Relaxed structures from a DFT study of the 180° domain wall on (10-10) in wurtzite Al0.833Mg0.083Zr0.083N

They can include metastable forms and reference structures, such as a clean host or a free molecule. Learned potentials proposed many of the starting structures, and made any amorphous part.

The alloy with the wall at one place (Al90Mg9N108Zr9), relaxed in r2SCAN+rVV10:
216
Lattice="10.0117 0 0.0002 0 9.522 -0.0022 -0.0002 1.5828 24.7863" pbc="T T T"
N 7.824 8.468 0.838
N 2.771 2.196 0.903
N 7.747 5.467 0.902
N 2.728 5.569 0.885
Al 9.781 8.576 0.922
Al 4.635 2.283 1.006
Al 9.751 2.333 0.971
Al 4.612 5.511 0.954
Al 9.709 5.457 0.95
N 2.676 8.623 0.994
Al 4.586 8.582 0.988
N 7.763 2.395 1.103
Zr 7.217 0.584 1.849
N 0.181 0.692 1.819
Al 2.155 0.715 1.831
N 0.153 3.889 1.837
Mg 2.195 3.897 1.849
N 0.244 7.032 1.849
Al 7.152 6.982 1.798
N 5.166 0.661 1.9
N 5.225 3.897 1.874
Al 7.13 4.004 1.851
Al 2.153 7.01 1.863
N 5.271 7.061 1.863
N 2.689 0.816 3.631
Al 9.72 3.94 3.64
N 7.781 4.044 3.628
N 2.791 6.932 3.618
N 7.732 7.065 3.599
Al 4.537 0.682 3.721
Al 9.79 0.654 3.706
Al 4.581 3.93 3.696
Al 4.638 7.035 3.671
Al 9.667 7.068 3.671
N 7.841 0.556 3.772
N 2.741 3.888 3.83
N 0.165 2.313 4.58
Al 2.128 2.322 4.588
N 5.156 2.306 4.595
Zr 7.233 2.321 4.6
N 0.245 5.481 4.561
Al 2.161 5.477 4.593
N 5.267 5.472 4.611
Al 7.16 5.566 4.553
Al 7.158 8.529 4.648
N 0.15 8.618 4.575
Mg 2.182 8.6 4.618
N 5.223 8.632 4.579
N 7.806 5.592 6.327
Al 4.523 2.302 6.406
N 2.718 5.486 6.433
Al 4.594 5.51 6.404
Al 9.743 5.539 6.382
N 7.772 8.519 6.376
Al 4.633 8.627 6.409
Al 9.664 8.597 6.388
N 2.625 2.292 6.452
N 7.896 2.333 6.486
Al 9.795 2.296 6.466
N 2.787 8.653 6.57
N 5.198 0.745 7.198
N 0.303 7.069 7.217
Al 2.135 3.924 7.348
N 5.126 3.885 7.342
N 5.235 7.042 7.333
Al 7.154 7.09 7.346
Mg 7.273 0.631 7.381
N 0.188 0.684 7.365
Al 2.108 0.667 7.36
N 0.197 3.927 7.362
Zr 7.219 3.977 7.42
Al 2.157 7.078 7.354
N 7.64 6.998 9.142
N 2.678 0.728 9.194
Zr 4.745 0.709 9.181
Al 9.662 0.698 9.237
N 2.716 3.896 9.157
Al 4.593 3.938 9.22
N 2.744 7.033 9.179
Al 4.655 6.996 9.174
Mg 9.712 7.05 9.159
Al 9.755 3.915 9.254
N 7.71 0.702 9.375
N 7.834 3.931 9.353
N 0.237 2.292 10.08
Al 2.126 2.333 10.095
Al 7.223 2.34 10.139
N 5.317 2.447 10.147
Al 2.144 5.477 10.119
N 5.248 5.454 10.107
Al 7.207 8.542 10.075
Al 2.136 8.604 10.109
N 0.291 5.4 10.177
Al 7.169 5.517 10.173
N 5.29 8.503 10.155
N 0.282 8.74 10.163
N 2.785 2.393 11.825
N 7.809 8.445 11.844
Al 9.733 2.367 11.919
N 7.813 2.466 11.879
N 2.77 5.472 11.918
Al 4.631 5.466 11.928
N 2.781 8.532 11.861
Al 9.73 8.575 11.919
Al 4.632 2.336 11.955
Al 9.711 5.442 11.953
N 7.763 5.47 11.994
Al 4.63 8.592 11.956
N 0.307 3.884 12.753
Al 2.198 3.889 12.787
N 5.226 3.9 12.802
Al 7.121 3.904 12.791
N 0.266 7.035 12.843
Al 2.196 7.033 12.791
N 5.228 7.029 12.815
Al 7.13 7.023 12.787
Mg 2.198 10.233 12.783
N 5.245 10.226 12.788
Zr 7.475 10.218 12.834
N 9.889 10.228 12.889
N 7.193 3.687 14.658
Al 5.155 3.822 14.692
N 2.523 3.863 14.656
Al 0.402 7.078 14.736
N 2.326 7.054 14.704
Al 5.258 7.104 14.701
N 7.208 7.212 14.671
Al 5.291 10.22 14.722
Mg 0.392 3.83 14.764
Al 0.326 10.233 14.773
N 2.203 10.24 14.794
N 7.219 10.226 14.865
Zr 7.762 5.426 15.543
N 4.747 2.233 15.618
Al 2.836 2.267 15.608
Al 2.889 5.454 15.566
N 4.86 5.489 15.59
N 9.762 8.62 15.631
Al 2.809 8.671 15.592
N 4.721 8.658 15.595
Al 7.889 8.684 15.618
Al 7.854 2.247 15.697
N 9.704 2.183 15.727
N 9.781 5.579 15.679
N 2.278 5.38 17.332
Al 5.324 2.284 17.436
Al 0.426 5.454 17.45
Al 0.398 8.656 17.438
N 2.251 8.708 17.37
Al 5.305 8.685 17.406
N 7.231 8.778 17.378
Al 0.355 2.259 17.463
N 2.249 2.276 17.459
N 7.241 2.291 17.496
N 7.195 5.284 17.518
Al 5.26 5.415 17.457
N 4.705 3.837 18.226
Al 2.841 3.885 18.266
N 9.779 3.874 18.341
N 5.039 7.076 18.338
Al 2.838 10.195 18.281
Al 7.889 3.784 18.425
Mg 2.868 7.047 18.365
N 9.839 7.05 18.393
Zr 7.722 7.066 18.397
N 4.755 10.225 18.365
N 9.753 10.203 18.383
Al 7.862 10.266 18.351
N 2.198 4 20.091
N 2.216 10.077 20.1
N 7.462 3.846 20.25
Al 0.288 3.918 20.165
Mg 5.375 3.886 20.159
Al 5.297 7.045 20.23
Al 0.39 7.057 20.243
Al 0.315 10.149 20.173
Al 5.371 10.174 20.177
N 7.299 10.185 20.166
N 2.225 7.072 20.315
N 7.244 7.054 20.361
N 4.673 5.539 21.005
Al 7.921 2.229 21.058
Zr 2.754 2.28 21.074
N 9.886 2.259 21.119
Al 2.852 5.519 21.085
Al 7.912 5.453 21.118
N 9.804 5.476 21.134
Al 2.871 8.588 21.113
N 4.778 8.647 21.118
N 9.745 8.626 21.13
N 4.784 2.149 21.163
Al 7.855 8.648 21.155
N 7.268 2.093 22.845
Mg 5.246 5.533 22.892
N 7.339 5.597 22.874
Al 0.387 8.613 22.927
N 7.257 8.629 22.931
N 2.264 8.661 22.921
Al 5.332 2.155 22.956
Al 0.339 2.283 22.994
N 2.306 5.421 22.964
Al 0.385 5.464 22.962
Al 5.339 8.628 22.969
N 2.235 2.28 23.088
Zr 7.574 3.892 23.825
N 9.753 3.867 23.847
Al 2.864 7.078 23.825
Al 7.872 7.1 23.807
N 9.807 7.057 23.825
Al 7.922 10.12 23.757
N 9.826 10.198 23.809
N 4.975 3.74 23.919
Al 2.916 3.866 23.868
N 4.758 7.165 23.896
Al 2.813 10.177 23.89
N 4.743 10.184 23.887

The alloy with the wall at one place (Al90Mg9N108Zr9), relaxed in r2SCAN+rVV10:
216
Lattice="10.0117 0 0.0071 0 9.522 -0.0027 0.017 1.5816 24.7889" pbc="T T T"
N 7.683 8.479 0.84
N 2.675 2.299 0.945
Al 9.768 2.349 0.937
N 7.8 2.447 0.883
Mg 9.892 8.58 0.927
Al 4.583 2.314 0.968
N 2.807 5.474 1.031
Al 4.666 5.465 0.966
Al 9.73 5.476 1.013
N 2.638 8.626 0.951
Al 4.577 8.614 0.977
N 7.768 5.483 1.102
Al 2.104 0.717 1.836
N 5.161 0.717 1.818
Zr 7.249 0.662 1.764
N 0.269 3.896 1.84
Al 2.174 3.915 1.827
N 5.262 3.863 1.844
Al 7.141 3.919 1.848
N 5.238 7.046 1.848
N 0.191 0.822 1.899
Al 2.174 7.005 1.883
Al 7.138 7.043 1.9
N 0.31 6.921 1.96
N 2.718 0.604 3.592
N 2.747 3.958 3.597
N 7.794 3.998 3.615
N 7.832 0.554 3.747
Al 4.577 0.664 3.667
Al 9.757 0.692 3.715
Al 4.599 3.909 3.651
Al 9.725 3.911 3.667
N 2.755 7.049 3.723
Al 9.688 7.03 3.703
Al 4.652 7.054 3.673
N 7.771 7.05 3.7
N 5.302 8.634 4.425
Al 2.167 5.436 4.524
Al 2.149 8.645 4.538
N 0.011 2.316 4.625
Mg 2.163 2.291 4.599
N 5.152 2.302 4.565
Zr 7.26 2.307 4.65
N 0.25 5.458 4.633
N 5.271 5.459 4.572
Al 7.163 5.506 4.572
N 0.233 8.617 4.609
Al 7.144 8.556 4.629
N 2.805 5.313 6.325
Al 4.719 5.394 6.397
N 7.731 5.431 6.394
Al 9.644 5.425 6.422
Al 9.647 8.648 6.426
Mg 4.748 8.69 6.382
N 2.662 8.75 6.351
Al 4.619 2.281 6.47
Al 9.726 2.312 6.486
N 7.717 8.609 6.471
N 2.748 2.283 6.56
N 7.829 2.333 6.596
N 0.219 0.695 7.325
Al 7.146 0.734 7.348
N 5.344 0.824 7.288
Al 2.168 3.831 7.348
N 5.269 3.866 7.34
N 0.176 7.03 7.343
Zr 2.277 7.039 7.308
Al 7.106 6.985 7.301
Al 2.139 0.734 7.35
N 0.258 3.905 7.371
Al 7.155 3.896 7.388
N 5.195 6.925 7.403
N 7.823 0.853 9.116
N 7.783 6.866 9.101
N 2.565 0.666 9.185
Mg 4.639 0.728 9.178
Al 9.747 0.758 9.158
N 2.75 3.894 9.157
Al 4.645 3.851 9.165
N 7.786 3.889 9.159
Al 9.684 3.885 9.202
Al 4.688 7.013 9.226
Al 9.688 6.961 9.191
N 2.778 7.046 9.319
Al 2.158 2.3 10.038
Al 7.162 2.361 10.047
Al 7.09 5.364 9.997
N 0.213 2.314 10.057
N 5.284 2.41 10.124
N 0.291 5.446 10.1
Al 2.231 5.419 10.122
N 5.19 5.429 10.063
N 5.306 8.519 10.147
N 0.054 8.61 10.09
Al 2.133 8.643 10.093
Zr 7.357 8.65 10.063
N 7.328 2.277 11.938
N 2.246 2.398 11.879
N 7.203 5.28 11.865
N 2.244 8.533 11.915
Al 0.379 2.316 11.962
Al 5.356 2.291 11.973
Al 0.442 5.413 11.999
N 2.348 5.441 12.011
Al 5.242 5.381 11.95
Al 0.385 8.639 12.01
Al 5.28 8.655 12.022
N 7.284 8.727 12.135
Al 7.883 3.8 12.826
Mg 2.823 10.249 12.847
Al 2.86 3.821 12.874
N 4.77 3.842 12.892
N 9.764 3.886 12.865
Zr 7.813 6.914 12.877
N 4.833 7.017 12.865
N 9.869 7.016 12.899
Al 2.866 7.055 12.851
N 4.87 10.239 12.854
N 9.812 10.23 12.897
Al 7.91 10.334 12.883
N 2.221 3.744 14.625
N 7.308 3.885 14.633
N 2.329 7.158 14.647
Al 0.376 3.857 14.686
Al 5.37 3.877 14.692
Al 0.481 7.03 14.733
Al 5.235 6.98 14.736
Al 0.441 10.259 14.718
Al 5.31 10.292 14.655
N 7.248 10.383 14.657
N 7.182 6.893 14.8
N 2.282 10.232 14.835
Al 2.852 2.297 15.608
N 4.772 2.306 15.608
N 9.77 2.277 15.61
Al 7.881 2.38 15.578
Mg 2.825 5.409 15.622
N 4.861 5.409 15.6
N 9.812 5.473 15.597
N 9.868 8.632 15.641
Al 2.883 8.668 15.6
N 4.853 8.664 15.575
Zr 7.794 8.655 15.627
Al 7.887 5.354 15.681
Al 0.425 2.345 17.405
Al 5.296 2.343 17.42
N 7.208 2.4 17.351
Al 5.377 5.414 17.383
N 7.252 5.378 17.413
Al 5.235 8.658 17.431
N 2.324 2.314 17.452
Al 0.392 5.445 17.458
Al 0.491 8.618 17.474
N 7.14 8.649 17.526
N 2.384 8.652 17.456
N 2.252 5.427 17.569
N 9.73 3.86 18.216
N 4.733 7.028 18.219
Al 7.875 3.915 18.338
Al 2.794 7.007 18.342
Al 2.874 3.889 18.401
N 4.796 3.885 18.38
Mg 7.929 6.973 18.428
N 9.969 7.07 18.37
N 9.918 10.231 18.35
Al 2.866 10.265 18.368
N 4.817 10.258 18.397
Zr 7.843 10.311 18.434
N 2.397 3.834 20.194
Al 5.356 3.818 20.204
N 7.295 3.846 20.176
Mg 0.348 3.87 20.164
Al 0.419 7.047 20.2
Zr 5.236 7.045 20.23
N 2.406 7.054 20.234
Al 0.415 10.246 20.238
N 2.309 10.254 20.181
Al 5.303 10.287 20.27
N 7.279 7.057 20.381
N 7.208 10.248 20.367
N 9.733 2.191 21.146
Al 2.876 2.311 21.127
Al 2.812 5.372 21.132
Al 7.925 5.418 21.093
N 9.819 8.637 21.068
Al 2.805 8.699 21.138
Al 7.926 8.657 21.136
N 4.795 2.298 21.172
Al 7.88 2.318 21.198
N 4.746 5.32 21.203
N 9.778 5.578 21.163
N 4.711 8.777 21.212
Al 0.383 2.266 22.901
N 2.279 2.283 22.937
N 7.248 5.275 22.857
N 2.25 5.35 22.894
Al 0.39 5.455 22.924
Al 0.384 8.66 22.914
N 2.241 8.74 22.883
N 7.242 8.797 22.868
Al 5.353 2.285 23.008
N 7.261 2.298 23.009
Al 5.344 5.359 22.992
Al 5.337 8.728 23.005
N 9.802 10.223 23.705
Al 7.94 3.841 23.793
Al 2.813 3.854 23.822
N 9.832 3.859 23.815
Mg 2.789 7.049 23.816
Zr 7.651 7.044 23.849
Al 2.8 10.231 23.826
Al 7.953 10.251 23.782
N 4.756 3.844 23.882
N 5.132 7.04 23.871
N 9.817 7.059 23.867
N 4.741 10.246 23.885

The alloy with the wall at one place (Al90Mg9N108Zr9), relaxed in r2SCAN+rVV10:
216
Lattice="10.0117 0 0 0 9.5221 0 0.0347 1.5746 24.7893" pbc="T T T"
N 7.688 8.48 0.841
N 2.678 2.299 0.943
Al 9.772 2.348 0.935
N 7.803 2.445 0.884
Mg 9.895 8.58 0.923
Al 4.586 2.315 0.961
N 2.809 5.474 1.03
Al 4.669 5.464 0.957
Al 9.733 5.475 1.013
N 2.642 8.626 0.951
Al 4.582 8.614 0.972
N 7.773 5.481 1.105
Al 2.108 0.717 1.836
N 5.166 0.719 1.808
Zr 7.254 0.662 1.767
N 0.271 3.895 1.849
Al 2.175 3.914 1.825
N 5.267 3.864 1.832
Al 7.147 3.917 1.85
N 5.243 7.044 1.838
N 0.195 0.821 1.906
Al 2.179 7.005 1.883
Al 7.143 7.042 1.898
N 0.316 6.922 1.966
N 2.726 0.605 3.591
Al 4.604 3.909 3.634
N 2.75 3.958 3.592
N 7.8 3.989 3.62
Al 4.586 0.668 3.655
Al 9.765 0.691 3.721
Al 9.732 3.906 3.676
N 2.763 7.049 3.726
N 7.782 7.047 3.697
Al 9.698 7.029 3.706
Al 4.66 7.051 3.661
N 7.84 0.557 3.751
N 5.323 8.632 4.397
N 5.159 2.31 4.543
Al 2.161 5.435 4.519
Al 2.15 8.647 4.537
N 0.017 2.309 4.645
Mg 2.164 2.293 4.598
N 0.251 5.459 4.644
N 5.285 5.456 4.556
Al 7.179 5.503 4.568
N 0.238 8.616 4.627
Al 7.164 8.554 4.621
Zr 7.267 2.302 4.661
N 2.805 5.288 6.309
Mg 4.742 8.703 6.328
N 2.679 8.768 6.341
Al 4.617 2.301 6.447
Al 4.707 5.362 6.364
N 7.747 5.446 6.402
Al 9.671 5.452 6.449
Al 9.731 2.295 6.51
N 7.735 8.595 6.474
Al 9.686 8.63 6.464
N 2.76 2.296 6.562
N 7.847 2.315 6.615
N 5.33 0.825 7.194
Al 2.196 0.74 7.333
Al 7.136 0.717 7.319
Al 2.171 3.836 7.329
N 5.281 3.866 7.303
N 5.085 6.926 7.35
Zr 2.434 7.04 7.314
Al 7.061 6.988 7.255
N 0.254 0.689 7.362
N 0.241 3.9 7.354
Al 7.182 3.894 7.36
N 0.25 7.03 7.369
N 7.212 6.879 9.132
Mg 5.146 0.75 9.175
N 7.362 0.812 9.159
Al 0.36 3.878 9.247
N 2.26 3.914 9.225
Al 5.326 3.855 9.23
N 7.276 3.859 9.217
Al 5.264 6.953 9.237
Al 0.395 0.718 9.251
N 2.34 0.679 9.256
Al 0.382 7.02 9.276
N 2.298 7.024 9.381
Al 7.869 5.373 10.046
Al 2.859 2.336 10.132
Al 7.886 2.329 10.084
N 9.785 2.296 10.115
N 4.738 5.413 10.133
Zr 7.747 8.642 10.054
N 9.846 8.626 10.142
N 4.72 2.417 10.194
Al 2.86 5.407 10.189
N 9.769 5.462 10.151
N 4.832 8.504 10.182
Al 2.913 8.63 10.189
N 7.204 5.306 11.828
Al 0.374 2.316 11.94
Al 5.351 2.295 11.936
N 7.298 2.294 11.895
N 2.211 2.402 11.868
Al 5.277 5.384 11.937
N 2.301 8.547 11.928
Al 0.424 5.418 11.964
N 2.308 5.444 12
Al 0.457 8.65 11.977
Al 5.261 8.66 12.001
N 7.22 8.739 12.066
Al 7.862 3.813 12.827
Al 2.846 3.826 12.88
N 4.773 3.85 12.891
N 9.75 3.889 12.851
Zr 7.802 6.95 12.864
Al 2.872 7.047 12.874
N 4.846 7.009 12.878
N 9.868 7.038 12.874
N 9.801 10.222 12.871
Mg 2.825 10.272 12.881
N 4.875 10.252 12.855
Al 7.879 10.333 12.86
N 2.215 3.745 14.628
N 7.298 3.888 14.629
N 7.248 10.382 14.643
Al 0.366 3.861 14.676
Al 5.359 3.88 14.689
Al 0.471 7.034 14.722
Al 5.237 6.981 14.738
N 2.321 7.157 14.657
Al 0.426 10.26 14.708
Al 5.308 10.296 14.651
N 7.187 6.901 14.79
N 2.268 10.234 14.847
Al 2.846 2.299 15.614
N 4.766 2.308 15.609
N 9.763 2.28 15.597
Al 7.876 2.382 15.57
Mg 2.822 5.411 15.627
N 4.858 5.412 15.604
N 9.807 5.476 15.584
N 9.861 8.634 15.633
Al 2.879 8.67 15.604
N 4.85 8.667 15.576
Zr 7.791 8.661 15.631
Al 7.884 5.359 15.674
N 7.205 2.401 17.345
Al 0.42 2.347 17.401
Al 5.293 2.345 17.419
Al 5.375 5.416 17.384
N 7.25 5.382 17.408
Al 5.231 8.661 17.432
N 2.319 2.317 17.455
Al 0.389 5.448 17.454
Al 0.488 8.62 17.473
N 2.381 8.653 17.459
N 7.136 8.652 17.529
N 2.248 5.428 17.571
N 9.727 3.862 18.205
N 4.731 7.03 18.22
Al 7.873 3.918 18.333
Al 2.791 7.009 18.343
N 9.915 10.233 18.342
Al 2.871 3.891 18.403
N 4.794 3.887 18.38
Mg 7.927 6.975 18.428
N 9.966 7.072 18.362
Al 2.863 10.268 18.37
N 4.814 10.261 18.397
Zr 7.841 10.315 18.434
N 2.395 3.835 20.195
Al 5.355 3.819 20.203
N 7.295 3.847 20.173
Mg 0.346 3.871 20.162
Al 0.418 7.048 20.2
Zr 5.236 7.047 20.23
N 2.405 7.056 20.234
Al 0.414 10.247 20.238
N 2.307 10.255 20.181
Al 5.302 10.289 20.269
N 7.279 7.058 20.38
N 7.207 10.249 20.367
N 9.733 2.193 21.139
Al 2.875 2.312 21.127
Al 2.811 5.373 21.132
Al 7.925 5.419 21.093
N 9.819 8.638 21.061
Al 2.804 8.7 21.138
Al 7.926 8.658 21.136
N 4.795 2.299 21.171
Al 7.88 2.319 21.198
N 4.746 5.321 21.201
N 9.777 5.579 21.156
N 4.711 8.778 21.211
Al 0.384 2.267 22.901
N 2.279 2.283 22.936
N 7.25 5.275 22.858
N 2.25 5.351 22.893
Al 0.391 5.455 22.925
Al 0.385 8.661 22.915
N 2.241 8.741 22.883
N 7.244 8.797 22.869
Al 5.354 2.286 23.006
N 7.262 2.298 23.009
Al 5.346 5.359 22.989
Al 5.339 8.728 23.003
N 9.805 10.224 23.7
Al 7.942 3.841 23.794
Al 2.813 3.854 23.82
N 9.835 3.86 23.811
Mg 2.788 7.05 23.815
Al 2.801 10.232 23.825
Al 7.955 10.251 23.783
N 4.757 3.845 23.876
N 5.133 7.041 23.865
Zr 7.655 7.044 23.851
N 9.82 7.059 23.863
N 4.743 10.247 23.881

The alloy with the wall at one place (Al90Mg9N108Zr9), relaxed in r2SCAN+rVV10:
216
Lattice="10.0117 0 0 0 9.5221 0 0.0347 1.5746 24.7893" pbc="T T T"
N 7.695 8.478 0.842
N 2.689 2.3 0.95
Al 9.781 2.349 0.932
N 7.811 2.447 0.885
Mg 9.904 8.579 0.922
Al 4.596 2.314 0.971
N 2.82 5.474 1.036
Al 4.678 5.465 0.969
Al 9.742 5.476 1.009
N 2.651 8.626 0.955
Al 4.59 8.614 0.981
N 7.78 5.483 1.105
Al 2.118 0.717 1.841
N 5.175 0.718 1.822
Zr 7.263 0.662 1.766
N 0.283 3.896 1.843
Al 2.188 3.915 1.831
N 5.275 3.863 1.848
N 0.205 0.821 1.9
Al 7.155 3.919 1.851
Al 2.187 7.006 1.888
N 5.251 7.046 1.852
Al 7.151 7.042 1.903
N 0.324 6.921 1.963
N 2.733 0.604 3.597
N 2.762 3.957 3.601
N 7.809 3.998 3.618
N 7.847 0.552 3.748
Al 4.592 0.663 3.671
Al 9.773 0.692 3.709
Al 4.614 3.909 3.655
Al 9.741 3.91 3.663
N 2.769 7.05 3.728
N 7.786 7.05 3.703
Al 9.703 7.03 3.7
Al 4.666 7.054 3.677
N 5.316 8.633 4.431
Al 2.183 5.436 4.529
Al 2.166 8.646 4.546
N 0.028 2.315 4.625
Mg 2.182 2.291 4.606
N 5.167 2.303 4.571
N 0.266 5.457 4.636
N 5.287 5.46 4.578
Al 7.18 5.506 4.576
N 0.25 8.617 4.611
Al 7.159 8.556 4.631
Zr 7.275 2.306 4.65
N 2.822 5.311 6.329
Al 4.733 5.393 6.401
N 7.749 5.431 6.399
Al 9.661 5.423 6.418
Al 9.662 8.649 6.418
Mg 4.765 8.686 6.39
N 2.681 8.753 6.36
Al 4.638 2.28 6.476
Al 9.743 2.31 6.476
N 7.733 8.608 6.471
N 2.769 2.281 6.569
N 7.846 2.333 6.595
N 0.233 0.696 7.328
N 5.369 0.822 7.291
N 0.189 7.032 7.342
Zr 2.291 7.037 7.314
Al 7.126 6.985 7.307
Al 2.153 0.734 7.362
Al 7.174 0.734 7.351
Al 2.195 3.83 7.359
N 0.281 3.898 7.369
N 5.285 3.869 7.35
Al 7.171 3.894 7.391
N 5.212 6.918 7.417
N 7.855 0.845 9.121
N 7.798 6.889 9.108
N 2.56 0.67 9.201
Mg 4.636 0.737 9.161
Al 9.792 0.752 9.162
N 2.767 3.904 9.168
Al 4.678 3.86 9.179
N 7.802 3.881 9.152
Al 9.706 3.871 9.181
Al 4.698 6.986 9.235
Al 9.706 6.982 9.177
N 2.778 7.031 9.321
Al 7.148 5.361 10.034
N 0.254 2.318 10.108
Al 2.171 2.304 10.083
N 5.326 2.402 10.138
Al 7.178 2.357 10.068
N 0.295 5.446 10.087
Al 2.196 5.416 10.146
N 5.258 5.43 10.137
N 0.139 8.607 10.105
Al 2.128 8.641 10.134
Zr 7.295 8.66 10.057
N 5.28 8.516 10.168
N 2.811 2.418 11.815
N 7.837 5.285 11.793
Al 4.659 2.345 11.876
N 7.779 2.282 11.879
Al 9.697 2.267 11.945
Al 4.626 5.407 11.948
Al 9.748 5.387 11.895
N 2.74 8.524 11.872
Al 4.596 8.609 11.93
N 2.733 5.445 11.965
Al 9.784 8.695 12
N 7.844 8.772 12.06
Al 7.119 0.821 12.796
Al 2.172 3.83 12.81
Al 7.196 3.804 12.778
N 0.229 3.855 12.804
N 5.285 3.877 12.827
N 0.125 7.016 12.831
Al 2.177 7.042 12.808
N 5.21 7.019 12.844
Zr 7.307 6.952 12.826
N 5.188 10.226 12.77
Mg 2.323 10.265 12.822
N 0.202 10.25 12.872
N 2.232 3.748 14.661
Al 0.364 3.855 14.715
Al 5.368 3.892 14.72
N 7.331 3.902 14.657
Al 0.42 7.029 14.749
N 2.287 7.159 14.66
Al 0.468 10.269 14.725
Al 5.224 10.294 14.681
N 7.175 10.405 14.66
N 7.223 6.918 14.836
Al 5.215 6.998 14.763
N 2.335 10.242 14.868
Al 2.86 2.315 15.627
N 4.764 2.328 15.613
N 9.767 2.268 15.611
Al 7.886 2.382 15.555
Mg 2.816 5.421 15.613
N 4.851 5.425 15.602
N 9.807 5.469 15.607
Al 2.864 8.655 15.607
N 4.821 8.661 15.577
Zr 7.817 8.701 15.6
N 9.879 8.651 15.644
Al 7.903 5.365 15.685
N 7.215 2.4 17.343
Al 0.425 2.345 17.415
Al 5.307 2.348 17.425
Al 5.379 5.419 17.389
N 7.25 5.378 17.414
Al 5.244 8.662 17.43
N 2.323 2.318 17.466
Al 0.398 5.447 17.468
Al 0.492 8.62 17.485
N 2.382 8.65 17.467
N 7.147 8.659 17.502
N 2.258 5.43 17.571
N 9.734 3.862 18.215
N 4.739 7.034 18.22
Al 7.878 3.917 18.335
Al 2.798 7.009 18.348
Al 2.876 3.893 18.407
N 4.8 3.888 18.382
Mg 7.927 6.981 18.415
N 9.969 7.071 18.368
N 9.92 10.233 18.352
Al 2.868 10.266 18.371
N 4.823 10.261 18.395
Zr 7.845 10.312 18.43
N 2.403 3.837 20.201
Al 5.363 3.82 20.207
N 7.301 3.846 20.177
Mg 0.353 3.871 20.169
Al 0.423 7.048 20.204
Zr 5.244 7.048 20.232
N 2.412 7.055 20.239
Al 0.421 10.247 20.243
N 2.316 10.255 20.186
Al 5.31 10.289 20.271
N 7.287 7.06 20.377
N 7.213 10.248 20.366
N 9.74 2.193 21.143
Al 2.883 2.313 21.131
Al 2.82 5.374 21.137
Al 7.932 5.42 21.092
N 9.827 8.638 21.065
Al 2.812 8.7 21.142
Al 7.933 8.659 21.136
N 4.802 2.299 21.174
Al 7.887 2.318 21.198
N 4.754 5.322 21.206
N 9.784 5.58 21.16
N 4.719 8.778 21.214
Al 0.392 2.267 22.904
N 2.289 2.284 22.941
N 7.258 5.277 22.858
N 2.26 5.352 22.899
Al 0.4 5.456 22.928
Al 0.394 8.661 22.917
N 2.251 8.741 22.888
N 7.251 8.798 22.87
Al 5.362 2.287 23.01
N 7.27 2.299 23.011
Al 5.354 5.36 22.994
Al 5.347 8.729 23.007
N 9.812 10.224 23.701
Al 7.95 3.843 23.794
Al 2.824 3.855 23.826
N 9.843 3.861 23.811
Mg 2.799 7.05 23.821
Al 2.811 10.232 23.83
Al 7.963 10.251 23.783
N 4.768 3.845 23.884
N 5.142 7.041 23.874
Zr 7.663 7.045 23.852
N 9.828 7.06 23.864
N 4.753 10.248 23.888
